Relaxed structures: amorphous La75Zr25 oxide

A learned potential made each cell by melting and quenching, and DFT then relaxed it at 0 K.

A cell of the glass, with its volume free (La28O62Zr10), relaxed in r2SCAN+rVV10:
100
Lattice="11.7273 0 0 0 11.7273 0 0 0 11.7273" pbc="T T T"
O 1.227 7.055 0.033
O 10.292 5.652 0.26
O 7.175 5.445 0.421
O 1.349 10.298 0.354
O 3.985 8.337 0.646
O 3.54 0.648 0.687
O 9.708 0.63 0.836
O 0.621 1.286 0.792
O 4.293 4.938 1.034
La 8.158 3.421 1.117
O 1.31 4.398 1.086
Zr 7.774 11.691 1.084
La 10.924 10.257 1.248
O 10.499 3.149 1.273
Zr 9.125 7.039 1.311
O 6.164 10.29 1.382
O 6.647 1.565 1.499
La 2.949 2.8 1.554
La 2.674 6.61 1.75
Zr 11.258 4.903 2.125
O 7.279 7.639 2.119
O 10.638 8.063 2.116
O 8.734 10.212 2.149
La 3.909 10.262 2.191
Zr 11.195 1.739 2.633
O 9.318 5.443 2.715
La 5.881 5.686 2.694
O 7.005 3.817 3.164
O 0.872 5.997 3.222
O 11.388 11.351 3.171
O 2.289 8.836 3.303
Zr 7.176 9.377 3.263
O 1.426 1.922 3.371
O 4.019 3.209 3.478
O 9.312 1.682 3.583
O 11.24 3.658 3.75
La 5.842 1.881 3.779
O 3.895 6.08 3.811
O 5.285 8.969 3.802
O 7.055 11.356 4.065
La 0.203 7.952 4.158
O 4.065 11.725 4.212
La 8.921 3.848 4.615
O 8.544 8.927 4.704
La 1.652 11.725 4.661
La 2.229 4.292 4.757
La 9.378 11.375 4.866
La 3.625 7.988 5.129
O 7.604 5.913 5.606
O 11.297 0.382 5.777
O 1.779 6.408 5.788
O 6.844 3.006 5.883
O 10.685 7.207 5.949
La 5.777 11.17 6.098
O 1.268 9.318 6.155
Zr 8.628 7.627 6.372
O 4.119 4.11 6.635
Zr 6.075 4.818 6.616
O 2.131 0.877 6.793
O 9.743 3.178 6.774
O 4.5 9.488 6.773
O 5.063 6.66 6.871
O 7.851 0.079 7.02
O 1.284 3.757 7.023
La 11.089 5.176 7.215
O 7.216 8.791 7.282
O 9.896 9.285 7.377
La 11.657 1.691 7.496
Zr 0.022 8.567 7.572
La 2.855 5.998 7.786
La 2.761 10.637 7.876
O 4.771 0.526 8.034
O 9.149 6.462 7.987
La 8.02 2.304 8.065
La 3.314 2.489 8.215
Zr 5.481 8.206 8.269
O 6.715 4.4 8.413
O 0.602 6.822 8.588
O 3.432 8.123 8.69
La 8.448 10.435 8.788
O 9.816 0.88 8.932
O 0.741 9.772 8.956
O 10.773 4.207 9.374
O 6.036 9.68 9.602
O 1.246 1.484 9.697
O 2.953 4.707 9.684
O 5.922 6.854 9.75
La 8.645 5.576 9.998
O 3.213 10.911 10.122
O 4.697 2.468 10.19
La 5.272 0.271 10.434
O 8.389 3.15 10.512
La 5.196 4.672 10.616
La 0.746 5.179 10.619
La 2.225 8.665 10.603
La 10.577 2.042 10.781
O 7.606 11.52 10.851
Zr 1.902 0.314 11.282
O 8.644 7.9 11.267
La 6.299 8.332 11.578

A cell of the glass, with its volume free (La28O60Zr9), relaxed in r2SCAN+rVV10:
97
Lattice="11.6737 0 0 0 11.6737 0 0 0 11.6737" pbc="T T T"
O 8.52 0.782 0.129
La 4.413 1.612 0.085
Zr 1.641 10.295 0.101
La 7.406 10.378 0.279
O 8.236 3.632 0.45
La 1.966 5.443 0.469
O 2.64 3.164 0.564
La 10.651 0.397 0.882
O 2.211 0.422 0.998
O 4.354 6.179 0.96
O 3.047 9.243 1.149
O 5.845 0.232 1.247
O 11.608 9.903 1.229
O 5.571 3.192 1.345
La 10.171 4.34 1.484
O 8.751 8.679 1.501
O 5.872 9.007 1.607
La 7.42 1.806 2.081
O 7.379 6.057 2.124
O 0.725 4.385 2.272
O 1.036 7.14 2.419
La 1.734 2.365 2.601
O 11.087 1.831 2.739
La 3.287 7.637 2.805
Zr 7.224 7.965 2.822
O 9.099 11.595 2.806
La 5.431 4.853 2.952
La 10.717 8.74 3.132
La 4.912 10.742 3.052
O 2.979 5.294 3.569
O 10.326 5.474 3.618
O 7.548 3.528 3.784
O 5.569 7 3.865
O 6.247 0.805 3.982
Zr 0.603 5.747 3.956
Zr 10.321 0.684 4.243
O 8.764 7.849 4.239
O 6.438 9.53 4.233
O 3.447 9.326 4.431
O 11.308 10.616 4.469
O 2.513 2.306 4.772
O 5.048 3.563 4.947
La 8.38 5.568 4.887
O 0.291 7.632 4.989
Zr 6.637 2.355 5.291
O 8.704 1.315 5.4
Zr 3.19 4.343 5.391
O 1.141 4.559 5.504
O 11.432 1.626 5.716
La 1.598 9.924 5.764
La 7.469 10.852 5.795
La 5.068 7.995 5.947
O 3.836 5.982 6.379
Zr 1.556 2.019 6.591
O 6.036 1.013 6.791
O 7.344 3.629 6.787
O 9.724 5.316 6.779
O 7.178 7.068 6.791
La 10.458 7.689 6.882
O 2.218 0.205 7.032
La 9.752 2.758 7.105
O 5.966 9.782 7.229
O 3.087 3.344 7.302
O 9.084 9.773 7.268
O 3.11 8.954 7.476
O 0.314 9.422 7.646
O 0.323 2.689 8.171
O 0.82 6.755 8.219
La 5.318 2.637 8.319
La 7.557 5.514 8.344
La 4.233 10.911 8.404
La 3.068 5.471 8.529
O 9.277 1.222 8.821
La 7.494 8.808 8.782
La 10.564 10.914 8.865
Zr 1.698 8.464 8.965
O 9.523 7.11 9.107
O 9.068 3.965 9.244
O 5.258 4.795 9.243
La 11.132 5.125 9.283
O 3.733 1.373 9.572
O 1.568 4.488 10.06
O 2.891 9.927 10.107
O 5.898 10.031 10.143
O 2.836 7.133 10.161
La 1.332 2.138 10.267
O 6.588 2.47 10.275
O 6.665 7.064 10.312
O 9.082 9.852 10.319
O 0.403 8.985 10.429
Zr 8.664 2.357 10.459
O 0.366 0.021 10.617
La 4.617 8.275 11.202
La 10.199 8.008 11.308
O 10.742 2.575 11.357
La 6.324 4.95 11.456
O 11.075 5.817 11.585
